Relaxed structures from a DFT study of interstitial O near the interface of Al2O3 on GaN(0001)

They can include metastable forms and reference structures, such as a clean host or a free molecule. Learned potentials proposed many of the starting structures, and made any amorphous part.

A periodic cell (Al52Ga75H4N75O80), relaxed in r2SCAN:
286
Lattice="11.4785 0 0 -0.4415 11.47 0 -0.3313 -0.3754 23.6772" pbc="T T T"
N 7.863 5.503 0.036
N 0.794 10.096 0.034
N 8.738 2.46 0.105
N 2.526 4.005 0.093
N 10.954 4.793 0.115
N 6.965 8.561 0.15
N 6.539 0.177 0.232
N 0.337 1.692 0.188
N 4.755 6.269 0.157
N 1.686 7.066 0.247
N 3.906 9.371 0.189
N 10.048 7.839 0.284
N 9.156 10.893 0.283
Ga 5.16 1.49 0.675
Ga 2.158 2.194 0.707
Ga 7.356 3.743 0.671
Ga 4.316 4.474 0.748
Ga 2.544 10.631 0.744
Ga 8.3 0.737 0.849
Ga 10.473 3.015 0.76
Ga 1.222 5.247 0.799
Ga 9.578 6.01 0.796
Ga 6.557 6.755 0.768
Ga 3.485 7.575 0.809
Ga 0.344 8.363 0.827
Ga 5.67 9.833 0.827
Ga 10.966 11.343 0.797
Ga 8.686 9.087 0.882
N 5.183 1.444 2.666
N 2.11 2.201 2.675
N 10.499 2.973 2.714
N 7.394 3.73 2.673
N 4.307 4.492 2.711
N 1.225 5.265 2.741
N 9.609 6.018 2.747
N 6.528 6.789 2.728
N 3.435 7.564 2.749
N 2.538 10.624 2.708
N 10.95 11.377 2.738
N 8.284 0.694 2.777
N 0.352 8.334 2.764
N 8.719 9.093 2.805
N 5.646 9.857 2.763
Ga 3.43 0.937 3.345
Ga 5.638 3.216 3.333
Ga 6.504 0.187 3.369
Ga 0.35 1.7 3.357
Ga 8.725 2.486 3.368
Ga 2.547 3.977 3.354
Ga 10.937 4.75 3.378
Ga 7.837 5.5 3.356
Ga 4.76 6.274 3.354
Ga 1.67 7.046 3.387
Ga 10.054 7.804 3.383
Ga 6.952 8.569 3.404
Ga 3.865 9.358 3.369
Ga 0.793 10.116 3.399
Ga 9.176 10.886 3.396
N 6.51 0.176 5.32
N 3.42 0.932 5.306
N 0.343 1.691 5.316
N 8.735 2.465 5.326
N 5.639 3.218 5.296
N 2.537 3.976 5.313
N 10.932 4.743 5.331
N 7.84 5.513 5.31
N 4.751 6.285 5.308
N 1.655 7.039 5.336
N 10.051 7.804 5.331
N 6.955 8.583 5.347
N 3.858 9.354 5.321
N 0.779 10.108 5.342
N 9.178 10.879 5.345
Ga 4.31 4.495 5.924
Ga 6.521 6.789 5.949
Ga 3.425 7.564 5.944
Ga 11.384 -0.085 5.992
Ga 8.28 0.676 5.962
Ga 5.18 1.442 5.955
Ga 2.1 2.195 5.974
Ga 10.504 2.958 5.977
Ga 7.402 3.733 5.951
Ga 1.216 5.249 5.97
Ga 9.604 6.019 5.958
Ga 0.331 8.323 5.971
Ga 8.734 9.088 5.969
Ga 5.624 9.864 5.963
Ga 2.539 10.626 5.978
N -0.085 -0.096 7.949
N 8.278 0.659 7.916
N 5.167 1.439 7.906
N 2.093 2.191 7.937
N 10.515 2.942 7.939
N 7.412 3.73 7.902
N 4.309 4.503 7.87
N 1.205 5.238 7.934
N 9.597 6.014 7.908
N 6.524 6.803 7.896
N 3.411 7.566 7.893
N 0.322 8.319 7.919
N 8.744 9.086 7.918
N 5.613 9.87 7.914
N 2.525 10.625 7.931
Ga 8.737 2.438 8.536
Ga 5.632 3.225 8.502
Ga 2.565 3.97 8.538
Ga 4.749 6.293 8.49
Ga 1.643 7.043 8.52
Ga 6.961 8.604 8.516
Ga 3.845 9.351 8.548
Ga 6.5 0.187 8.566
Ga 3.413 0.927 8.601
Ga 0.348 1.665 8.636
Ga 10.895 4.742 8.572
Ga 7.834 5.523 8.551
Ga 10.046 7.785 8.572
Ga 0.779 10.081 8.609
Ga 9.183 10.872 8.573
N 5.64 3.243 10.429
N 4.74 6.323 10.424
N 6.964 8.641 10.45
N 6.474 0.215 10.522
N 8.751 2.432 10.474
N 2.601 3.973 10.499
N 7.801 5.53 10.514
N 1.628 7.018 10.467
N 10.036 7.756 10.52
N 3.821 9.349 10.505
N 9.204 10.875 10.518
N 3.39 0.925 10.564
N 0.354 1.636 10.64
N 10.865 4.742 10.551
N 0.789 10.026 10.574
Ga 7.412 3.709 11.02
Ga 1.215 5.218 10.978
Ga 3.385 7.561 11.037
Ga 10.485 2.929 11.142
Ga 4.38 4.545 11.072
Ga 6.483 6.85 11.072
Ga 8.744 9.101 11.086
Ga 5.611 9.882 11.076
Ga 8.274 0.653 11.178
Ga 5.147 1.509 11.172
Ga 2.123 2.229 11.245
Ga 0.306 8.246 11.221
Ga 2.518 10.607 11.232
Ga 9.526 6.026 11.273
Ga -0.528 11.273 11.292
H 8.317 0.593 12.712
O 1.198 5.155 12.817
O 7.415 3.352 12.852
O 4.897 4.741 12.891
O 6.513 7.335 12.851
O 8.972 8.972 12.922
O 5.275 9.863 12.889
O 4.868 1.946 12.951
O 3.844 7.242 12.972
O 2.452 7.823 13.016
O 1.871 2.592 13.078
O 10.453 3.068 13.072
O 9.001 6.132 13.118
O 0.063 7.911 13.114
O -0.287 10.734 13.093
O 2.552 10.893 13.119
Al 5.75 3.295 13.648
Al 8.091 7.641 13.669
Al 0.519 3.787 13.82
Al 1.159 6.648 13.776
Al 8.82 2.911 13.868
Al 5.292 8.283 13.899
Al 4.166 10.807 13.945
Al 10.497 9.204 14.032
Al 4.067 5.69 14.187
Al 1.106 11.169 14.294
Al 2.805 2.516 14.597
O 8.657 1.354 14.747
O -0.242 5.299 14.794
Al 9.401 5.756 14.882
O 2.453 6.108 14.916
O 6.932 8.59 14.88
O 5.529 0.407 14.997
O 4.038 3.881 15.013
O 4.206 9.337 14.991
O 5.109 6.771 15.109
O 9.619 7.648 15.095
O 0.405 0.819 15.156
O 6.598 2.995 15.225
O 9.001 4.024 15.172
O 0.733 9.669 15.238
O 9.423 10.246 15.205
O 3.033 0.861 15.253
Al 10.136 0.497 15.368
O 1.314 3.218 15.409
Al 7.011 1.164 15.565
O 7.551 5.941 15.628
Al 7.952 9.621 15.946
Al 6.517 7.283 16.177
Al 7.487 4.233 16.275
Al 4.489 0.845 16.478
O 7.258 11.092 16.545
Al 0.603 1.972 16.633
Al -0.159 5.021 16.586
Al 2.362 6.465 16.631
Al 4.035 9.13 16.697
Al 4.377 4.029 16.779
O 10.323 1.384 16.866
O 9.732 5.817 16.938
O 2.53 8.208 16.89
Al 0.973 9.182 16.902
Al 9.632 7.6 17.018
O 0.724 6.389 17.1
O 7.969 8.258 17.097
O 6.14 1.433 17.179
O 3.835 2.416 17.239
O 5.958 4.574 17.391
O 5.311 8.037 17.367
O 10.771 8.913 17.424
O 3.959 10.754 17.442
O -0.098 3.518 17.519
O 3.267 5.24 17.513
O 8.505 3.814 17.765
Al 9.592 2.472 18.021
Al 7.153 0.381 18.063
O 1.527 1.41 18.103
O 1.561 9.895 18.488
Al 9.072 5.358 18.683
O 8.49 1.207 18.756
Al 3.276 2.334 18.924
O 9.709 7.221 18.985
Al 5.07 7.687 19.092
Al 10.268 9.309 19.111
Al 1.526 0.007 19.22
Al 5.907 4.656 19.231
O 5.901 10.811 19.236
O 2.116 3.679 19.345
O 8.676 10.13 19.344
O -0.633 11.028 19.308
Al 0.299 3.472 19.401
Al 2.942 5.314 19.42
O 3.746 8.834 19.418
Al 4.085 10.675 19.351
O 10.568 2.188 19.522
O 10.697 4.951 19.478
O 4.666 6.028 19.493
O 1.71 6.653 19.526
O 3.398 0.631 19.588
Al 9.852 0.505 19.674
O 4.788 3.293 19.654
O 7.556 5.216 19.711
Al 1.945 8.461 19.654
Al -0.174 6.664 19.789
O 6.505 8.112 19.942
Al 7.107 9.71 19.867
O 0.117 8.51 20.063
O 1.577 -0.252 21.14
O 6.725 2.087 21.334
O 0.54 3.621 21.324
O 3.055 5.116 21.324
O 3.978 10.64 21.32
O 9.315 0.632 21.409
O 5.819 4.767 21.523
O 10.795 6.332 21.549
O 2.039 8.685 21.472
O 3.411 2.291 21.568
Al 5.233 2.941 21.551
O 8.962 3.858 21.585
O 7.238 9.775 21.637
Al 3.167 0.471 21.683
Al 7.615 5.139 21.651
O 8.025 6.932 21.727
O 4.831 7.66 21.745
O 10.029 9.274 21.731
Al 0.474 9.611 21.762
Al 8.341 2.136 21.892
Al 2.234 3.635 21.887
Al 10.609 4.531 21.902
Al 6.636 8.082 21.889
Al 4.491 5.904 21.965
Al 3.666 9.022 22.013
Al 9.639 7.533 22.133
Al 8.765 10.486 22.143
H -0.011 1.296 22.844
H 6.243 -0.226 22.888
H 1.346 6.714 22.904
N 5.263 2.869 23.65
N 3.093 0.514 23.656

A periodic cell (Al52Ga75H4N75O80), relaxed in r2SCAN:
286
Lattice="11.4785 0 0 -0.4415 11.47 0 -0.3313 -0.3754 23.6772" pbc="T T T"
N 7.863 5.503 0.037
N 0.793 10.096 0.034
N 8.738 2.46 0.105
N 2.526 4.005 0.093
N 10.954 4.793 0.115
N 6.965 8.561 0.15
N 6.538 0.177 0.232
N 0.336 1.692 0.189
N 4.754 6.269 0.157
N 1.686 7.066 0.247
N 3.906 9.371 0.189
N 10.048 7.839 0.285
N 9.155 10.893 0.284
Ga 5.16 1.49 0.675
Ga 2.157 2.194 0.708
Ga 7.356 3.743 0.671
Ga 4.316 4.474 0.748
Ga 2.544 10.631 0.745
Ga 8.299 0.737 0.849
Ga 10.473 3.015 0.76
Ga 1.221 5.247 0.799
Ga 9.578 6.01 0.796
Ga 6.557 6.755 0.768
Ga 3.485 7.575 0.809
Ga 0.344 8.363 0.828
Ga 5.67 9.833 0.827
Ga 10.965 11.343 0.797
Ga 8.686 9.087 0.882
N 5.183 1.444 2.666
N 2.109 2.201 2.675
N 10.499 2.973 2.714
N 7.394 3.73 2.673
N 4.307 4.492 2.711
N 1.224 5.265 2.741
N 9.608 6.017 2.747
N 6.527 6.79 2.729
N 3.435 7.564 2.749
N 2.538 10.624 2.708
N 10.95 11.377 2.739
N 8.284 0.694 2.777
N 0.351 8.334 2.764
N 8.719 9.093 2.805
N 5.645 9.857 2.763
Ga 3.43 0.937 3.345
Ga 5.638 3.216 3.333
Ga 6.504 0.187 3.369
Ga 0.349 1.7 3.357
Ga 8.724 2.486 3.368
Ga 2.547 3.977 3.355
Ga 10.936 4.75 3.379
Ga 7.836 5.5 3.356
Ga 4.76 6.274 3.354
Ga 1.67 7.046 3.387
Ga 10.054 7.805 3.383
Ga 6.952 8.569 3.404
Ga 3.865 9.358 3.369
Ga 0.793 10.116 3.399
Ga 9.176 10.886 3.396
N 6.51 0.176 5.32
N 3.42 0.932 5.306
N 0.343 1.691 5.316
N 8.735 2.465 5.326
N 5.638 3.218 5.296
N 2.537 3.976 5.313
N 10.932 4.743 5.331
N 7.84 5.513 5.31
N 4.751 6.286 5.308
N 1.655 7.039 5.336
N 10.05 7.804 5.332
N 6.955 8.583 5.347
N 3.858 9.354 5.321
N 0.778 10.108 5.342
N 9.178 10.879 5.345
Ga 4.309 4.495 5.924
Ga 6.52 6.789 5.949
Ga 3.425 7.564 5.944
Ga 11.384 -0.085 5.992
Ga 8.28 0.676 5.962
Ga 5.18 1.442 5.955
Ga 2.099 2.195 5.974
Ga 10.504 2.958 5.977
Ga 7.402 3.733 5.951
Ga 1.216 5.249 5.97
Ga 9.604 6.019 5.958
Ga 0.331 8.323 5.971
Ga 8.734 9.088 5.969
Ga 5.623 9.864 5.963
Ga 2.539 10.626 5.978
N -0.085 -0.096 7.95
N 8.278 0.659 7.916
N 5.167 1.439 7.906
N 2.092 2.191 7.937
N 10.515 2.942 7.939
N 7.412 3.73 7.902
N 4.308 4.503 7.87
N 1.205 5.238 7.934
N 9.597 6.014 7.908
N 6.524 6.803 7.896
N 3.411 7.566 7.893
N 0.322 8.319 7.919
N 8.743 9.086 7.918
N 5.613 9.87 7.914
N 2.525 10.625 7.931
Ga 8.736 2.438 8.536
Ga 5.631 3.225 8.502
Ga 2.565 3.97 8.538
Ga 4.749 6.293 8.49
Ga 1.643 7.044 8.52
Ga 6.961 8.604 8.516
Ga 3.845 9.352 8.548
Ga 6.5 0.187 8.566
Ga 3.413 0.927 8.601
Ga 0.348 1.665 8.636
Ga 10.895 4.742 8.572
Ga 7.834 5.523 8.551
Ga 10.046 7.785 8.572
Ga 0.778 10.081 8.609
Ga 9.183 10.872 8.573
N 5.641 3.243 10.428
N 4.74 6.323 10.424
N 6.964 8.641 10.45
N 6.474 0.215 10.522
N 8.751 2.432 10.474
N 2.601 3.973 10.5
N 7.801 5.53 10.514
N 1.628 7.018 10.467
N 10.036 7.756 10.52
N 3.821 9.349 10.505
N 9.204 10.875 10.519
N 3.39 0.925 10.565
N 0.354 1.636 10.641
N 10.865 4.742 10.551
N 0.789 10.026 10.574
Ga 7.412 3.709 11.02
Ga 1.215 5.218 10.978
Ga 3.385 7.561 11.037
Ga 10.485 2.929 11.142
Ga 4.38 4.545 11.072
Ga 6.483 6.85 11.072
Ga 8.744 9.101 11.086
Ga 5.611 9.882 11.075
Ga 8.274 0.653 11.178
Ga 5.148 1.509 11.171
Ga 2.123 2.229 11.246
Ga 0.306 8.246 11.221
Ga 2.518 10.608 11.232
Ga 9.526 6.026 11.273
Ga -0.527 11.273 11.292
H 8.317 0.594 12.712
O 1.198 5.156 12.817
O 4.871 1.945 12.95
O 7.416 3.353 12.852
O 4.897 4.74 12.892
O 6.513 7.335 12.852
O 8.972 8.973 12.922
O 5.276 9.863 12.889
O 3.845 7.241 12.972
O 2.453 7.823 13.016
O 1.871 2.592 13.079
O 10.453 3.068 13.072
O 9.001 6.132 13.118
O 0.063 7.911 13.114
O -0.286 10.735 13.094
O 2.553 10.893 13.12
Al 5.751 3.295 13.647
Al 8.092 7.641 13.669
Al 0.518 3.788 13.82
Al 1.158 6.648 13.776
Al 8.82 2.911 13.868
Al 5.292 8.282 13.899
Al 4.166 10.807 13.945
Al 10.497 9.205 14.032
Al 4.066 5.69 14.188
Al 1.106 11.171 14.295
Al 2.803 2.518 14.6
O 8.656 1.354 14.747
O -0.243 5.299 14.794
Al 9.401 5.756 14.882
O 2.453 6.109 14.916
O 6.932 8.59 14.88
O 5.528 0.407 14.998
O 4.036 3.882 15.014
O 4.207 9.336 14.991
O 5.109 6.77 15.109
O 9.618 7.648 15.096
O 0.404 0.82 15.156
O 6.597 2.995 15.225
O 9.001 4.024 15.172
O 0.733 9.67 15.238
O 9.422 10.246 15.205
O 3.031 0.863 15.254
Al 10.135 0.497 15.368
O 1.312 3.22 15.41
Al 7.01 1.164 15.566
O 7.551 5.941 15.628
Al 7.952 9.621 15.946
Al 6.517 7.282 16.177
Al 7.486 4.233 16.276
Al 4.488 0.845 16.478
O 7.257 11.092 16.545
Al 0.602 1.972 16.634
Al -0.159 5.021 16.586
Al 2.362 6.466 16.631
Al 4.035 9.13 16.697
Al 4.376 4.029 16.78
O 10.322 1.384 16.866
O 9.732 5.817 16.938
O 2.529 8.209 16.89
Al 0.973 9.182 16.902
Al 9.631 7.6 17.018
O 0.724 6.388 17.1
O 7.968 8.258 17.097
O 6.139 1.433 17.179
O 3.835 2.417 17.239
O 5.958 4.574 17.392
O 5.311 8.037 17.367
O 10.77 8.913 17.424
O 3.958 10.754 17.442
O -0.099 3.518 17.519
O 3.267 5.241 17.513
O 8.504 3.814 17.765
Al 9.591 2.472 18.021
Al 7.153 0.38 18.063
O 1.525 1.41 18.103
O 1.561 9.896 18.489
Al 9.072 5.358 18.684
O 8.489 1.206 18.756
Al 3.277 2.335 18.925
O 9.709 7.221 18.985
Al 5.07 7.687 19.092
Al 10.267 9.309 19.111
Al 1.525 0.007 19.22
Al 5.906 4.656 19.232
O 5.9 10.811 19.236
O 2.115 3.679 19.345
O 8.676 10.13 19.344
O -0.633 11.028 19.308
Al 0.298 3.472 19.402
Al 2.942 5.315 19.421
O 3.746 8.833 19.418
Al 4.084 10.675 19.351
O 10.567 2.188 19.522
O 10.697 4.951 19.478
O 4.666 6.029 19.493
O 1.71 6.653 19.526
O 3.397 0.632 19.588
Al 9.852 0.505 19.674
O 4.788 3.293 19.655
O 7.556 5.216 19.711
Al 1.944 8.461 19.655
Al -0.175 6.664 19.79
O 6.505 8.112 19.943
Al 7.106 9.71 19.867
O 0.117 8.51 20.063
O 1.577 -0.251 21.141
O 6.724 2.087 21.334
O 0.539 3.621 21.324
O 3.054 5.116 21.324
O 3.977 10.64 21.32
O 9.314 0.632 21.41
O 5.819 4.768 21.523
O 10.795 6.332 21.549
O 2.038 8.685 21.473
O 3.411 2.291 21.568
Al 5.233 2.941 21.552
O 8.962 3.858 21.585
O 7.237 9.776 21.638
Al 3.167 0.471 21.684
Al 7.614 5.139 21.651
O 8.025 6.932 21.727
O 4.83 7.661 21.745
O 10.028 9.274 21.731
Al 0.473 9.611 21.762
Al 8.341 2.136 21.892
Al 2.233 3.634 21.887
Al 10.609 4.531 21.903
Al 6.636 8.082 21.89
Al 4.49 5.904 21.966
Al 3.665 9.022 22.014
Al 9.638 7.533 22.134
Al 8.764 10.486 22.144
H -0.012 1.296 22.844
H 6.243 -0.226 22.888
H 1.346 6.714 22.904
N 5.262 2.87 23.65
N 3.092 0.514 23.656

A periodic cell (Al52Ga75H4N75O80, charge -1, net moment 1 μB), relaxed in r2SCAN:
286
Lattice="11.4785 0 0 -0.4415 11.47 0 -0.3313 -0.3754 23.6772" pbc="T T T"
N 7.869 5.496 0.035
N 0.802 10.089 0.023
N 8.743 2.452 0.096
N 2.531 3.995 0.09
N 10.958 4.788 0.098
N 4.762 6.262 0.149
N 6.976 8.553 0.141
N 6.545 0.173 0.222
N 0.342 1.687 0.178
N 1.694 7.06 0.234
N 3.917 9.366 0.17
N 10.057 7.832 0.268
N 9.16 10.885 0.273
Ga 5.163 1.482 0.666
Ga 2.165 2.185 0.699
Ga 10.479 3.013 0.743
Ga 7.361 3.735 0.662
Ga 4.32 4.469 0.738
Ga 2.553 10.622 0.728
Ga 8.306 0.731 0.837
Ga 1.226 5.241 0.78
Ga 9.587 6.005 0.781
Ga 6.563 6.75 0.757
Ga 3.494 7.573 0.79
Ga 0.351 8.359 0.811
Ga 5.678 9.827 0.809
Ga 10.973 11.336 0.779
Ga 8.697 9.078 0.867
N 5.189 1.446 2.662
N 2.116 2.203 2.669
N 10.505 2.975 2.701
N 7.401 3.731 2.668
N 4.313 4.494 2.704
N 1.231 5.267 2.727
N 9.616 6.02 2.735
N 6.535 6.792 2.72
N 3.443 7.567 2.734
N 5.654 9.861 2.749
N 2.546 10.627 2.697
N 10.957 11.382 2.726
N 8.29 0.697 2.767
N 0.358 8.338 2.751
N 8.727 9.095 2.794
Ga 3.436 0.94 3.337
Ga 0.356 1.705 3.347
Ga 5.644 3.221 3.327
Ga 2.554 3.98 3.345
Ga 7.844 5.503 3.344
Ga 4.767 6.277 3.342
Ga 6.512 0.19 3.361
Ga 8.733 2.489 3.36
Ga 10.944 4.751 3.364
Ga 1.678 7.049 3.37
Ga 10.062 7.807 3.37
Ga 6.958 8.573 3.391
Ga 3.874 9.362 3.353
Ga 0.801 10.121 3.385
Ga 9.183 10.891 3.381
N 6.519 0.189 5.314
N 3.426 0.948 5.3
N 0.35 1.707 5.307
N 8.745 2.475 5.321
N 5.644 3.233 5.292
N 2.546 3.988 5.304
N 10.941 4.75 5.316
N 7.846 5.523 5.298
N 4.76 6.295 5.295
N 1.665 7.05 5.319
N 10.058 7.814 5.32
N 6.96 8.595 5.336
N 3.867 9.368 5.305
N 0.787 10.123 5.331
N 9.184 10.894 5.329
Ga 5.187 1.456 5.949
Ga 7.41 3.744 5.944
Ga 4.314 4.51 5.925
Ga 9.612 6.023 5.942
Ga 6.527 6.8 5.941
Ga 3.436 7.577 5.927
Ga 8.74 9.105 5.95
Ga 11.389 -0.067 5.977
Ga 8.289 0.689 5.962
Ga 2.105 2.213 5.975
Ga 10.513 2.972 5.98
Ga 1.223 5.261 5.958
Ga 0.342 8.334 5.955
Ga 5.629 9.877 5.957
Ga 2.551 10.641 5.966
N -0.083 -0.065 7.93
N 8.288 0.678 7.92
N 5.175 1.465 7.897
N 2.095 2.222 7.94
N 10.525 2.964 7.945
N 7.419 3.746 7.893
N 4.309 4.53 7.873
N 1.211 5.26 7.915
N 9.607 6.016 7.887
N 6.532 6.821 7.888
N 3.427 7.589 7.868
N 0.335 8.339 7.901
N 8.749 9.115 7.894
N 5.617 9.891 7.908
N 2.543 10.651 7.917
Ga 8.745 2.462 8.544
Ga 5.636 3.252 8.499
Ga 7.843 5.537 8.545
Ga 4.754 6.324 8.498
Ga 1.668 7.057 8.501
Ga 10.041 7.796 8.521
Ga 6.97 8.626 8.501
Ga 3.848 9.362 8.549
Ga 6.504 0.211 8.564
Ga 3.421 0.959 8.594
Ga 2.561 4.007 8.559
Ga 10.917 4.765 8.586
Ga 0.787 10.118 8.569
Ga 9.199 10.892 8.578
Ga 0.354 1.684 8.652
N 5.643 3.28 10.419
N 4.752 6.363 10.432
N 1.664 7.045 10.428
N 10.02 7.763 10.447
N 6.977 8.671 10.431
N 6.474 0.244 10.52
N 8.757 2.46 10.482
N 2.588 4.033 10.52
N 7.813 5.548 10.501
N 3.824 9.356 10.506
N 0.803 10.079 10.518
N 9.231 10.893 10.533
N 3.394 0.974 10.553
N 10.894 4.768 10.562
N 0.36 1.65 10.661
Ga 7.41 3.736 11.038
Ga 0.31 8.274 11.039
Ga 4.38 4.581 11.076
Ga 1.221 5.291 11.085
Ga 6.502 6.874 11.053
Ga 3.394 7.557 11.117
Ga 8.763 9.108 11.066
Ga 5.616 9.902 11.052
Ga 8.284 0.674 11.171
Ga 5.149 1.555 11.179
Ga 10.498 2.958 11.165
Ga 2.533 10.648 11.189
Ga 2.124 2.284 11.255
Ga 9.546 6.04 11.267
Ga -0.493 11.272 11.34
H 8.31 0.601 12.704
O 6.525 7.383 12.822
O 0.211 7.95 12.838
O 4.834 2.039 12.93
O 7.379 3.374 12.864
O 4.867 4.83 12.878
O 1.162 5.345 12.925
O 9.045 8.92 12.89
O 5.292 9.866 12.87
O 3.241 7.24 12.972
O 1.851 2.714 13.07
O 10.439 3.119 13.073
O 8.986 6.09 13.095
O 2.601 10.915 13.07
O -0.156 10.679 13.155
Al 5.695 3.375 13.686
Al 8.123 7.622 13.658
Al 1.413 7.008 13.796
Al 8.803 2.905 13.852
Al 0.494 3.925 13.873
Al 5.369 8.35 13.913
Al 4.175 10.795 13.93
Al 10.6 9.031 13.978
Al 3.967 5.851 14.086
Al 1.663 -0.112 14.289
Al 2.812 2.65 14.572
O 8.671 1.329 14.714
O -0.376 5.164 14.9
Al 9.347 5.693 14.892
O 6.973 8.612 14.86
O 5.543 0.392 14.96
O 4.072 3.932 14.99
O 2.434 6.125 15.012
O 5.1 6.858 14.987
O 4.215 9.334 14.973
O 0.396 0.919 15.073
O 9.519 7.572 15.058
O 0.582 8.298 15.131
O 3.077 1.004 15.162
O 6.55 2.968 15.238
O 8.901 3.98 15.185
O 9.544 10.19 15.183
Al 10.166 0.469 15.331
O 1.342 3.277 15.446
Al 7.022 1.149 15.535
O 7.48 5.907 15.645
O 1.482 10.226 15.626
Al 8.041 9.602 15.919
Al 6.506 7.299 16.148
Al 7.447 4.195 16.302
Al 4.496 0.848 16.44
O 7.316 11.071 16.496
Al 0.612 1.972 16.608
Al -0.22 4.966 16.636
Al 2.296 6.384 16.721
Al 3.975 9.11 16.677
Al 4.38 4.023 16.762
Al 0.992 9.052 16.818
O 10.342 1.316 16.859
O 9.672 5.786 16.964
Al 9.623 7.567 17.026
O 2.567 8.092 17.027
O 7.974 8.256 17.088
O 6.161 1.384 17.154
O 3.865 2.406 17.231
O 0.693 6.237 17.308
O 5.301 8.022 17.337
O 5.948 4.549 17.412
O 10.771 8.887 17.402
O 3.966 10.747 17.419
O -0.147 3.453 17.543
O 3.274 5.184 17.555
O 8.494 3.763 17.784
Al 7.182 0.328 18.021
Al 9.609 2.426 18.006
O 1.552 1.39 18.074
O 1.572 9.835 18.502
O 8.502 1.157 18.739
Al 9.058 5.32 18.697
Al 3.257 2.304 18.891
O 9.714 7.189 18.987
Al 5.076 7.67 19.064
Al 10.303 9.289 19.087
Al 1.547 -0.041 19.173
Al 5.897 4.636 19.24
O 5.922 10.772 19.203
O 8.701 10.094 19.348
Al 4.098 10.66 19.322
O -0.616 11.007 19.295
Al 0.288 3.428 19.418
O 2.103 3.64 19.365
Al 2.955 5.273 19.44
O 10.565 2.143 19.535
O 10.678 4.902 19.515
O 4.674 6.018 19.512
O 3.782 8.825 19.452
O 3.407 0.612 19.576
O 1.749 6.623 19.588
Al 1.965 8.438 19.637
Al 9.861 0.466 19.667
O 4.773 3.281 19.665
O 7.547 5.193 19.719
Al -0.147 6.628 19.747
Al 7.124 9.674 19.845
O 6.515 8.079 19.926
O 0.123 8.473 20.06
O 1.584 -0.265 21.13
O 6.722 2.067 21.336
O 0.538 3.581 21.338
O 3.073 5.074 21.337
O 4 10.643 21.318
O 9.311 0.61 21.404
Al 5.228 2.923 21.541
O 5.826 4.746 21.531
O 10.814 6.317 21.537
O 2.05 8.679 21.466
O 3.418 2.264 21.58
O 8.959 3.84 21.585
Al 7.617 5.122 21.647
O 7.244 9.751 21.62
Al 3.172 0.452 21.664
O 8.038 6.913 21.723
O 10.041 9.263 21.733
Al 0.485 9.596 21.738
O 4.847 7.646 21.753
Al 8.343 2.117 21.878
Al 2.236 3.602 21.881
Al 10.611 4.522 21.871
Al 6.646 8.062 21.874
Al 4.501 5.89 21.953
Al 3.682 9.016 21.982
Al 9.658 7.518 22.108
Al 8.768 10.464 22.13
H 0 1.294 22.834
H 6.243 -0.226 22.878
H 1.35 6.711 22.89
N 3.098 0.505 23.652
N 5.267 2.861 23.65
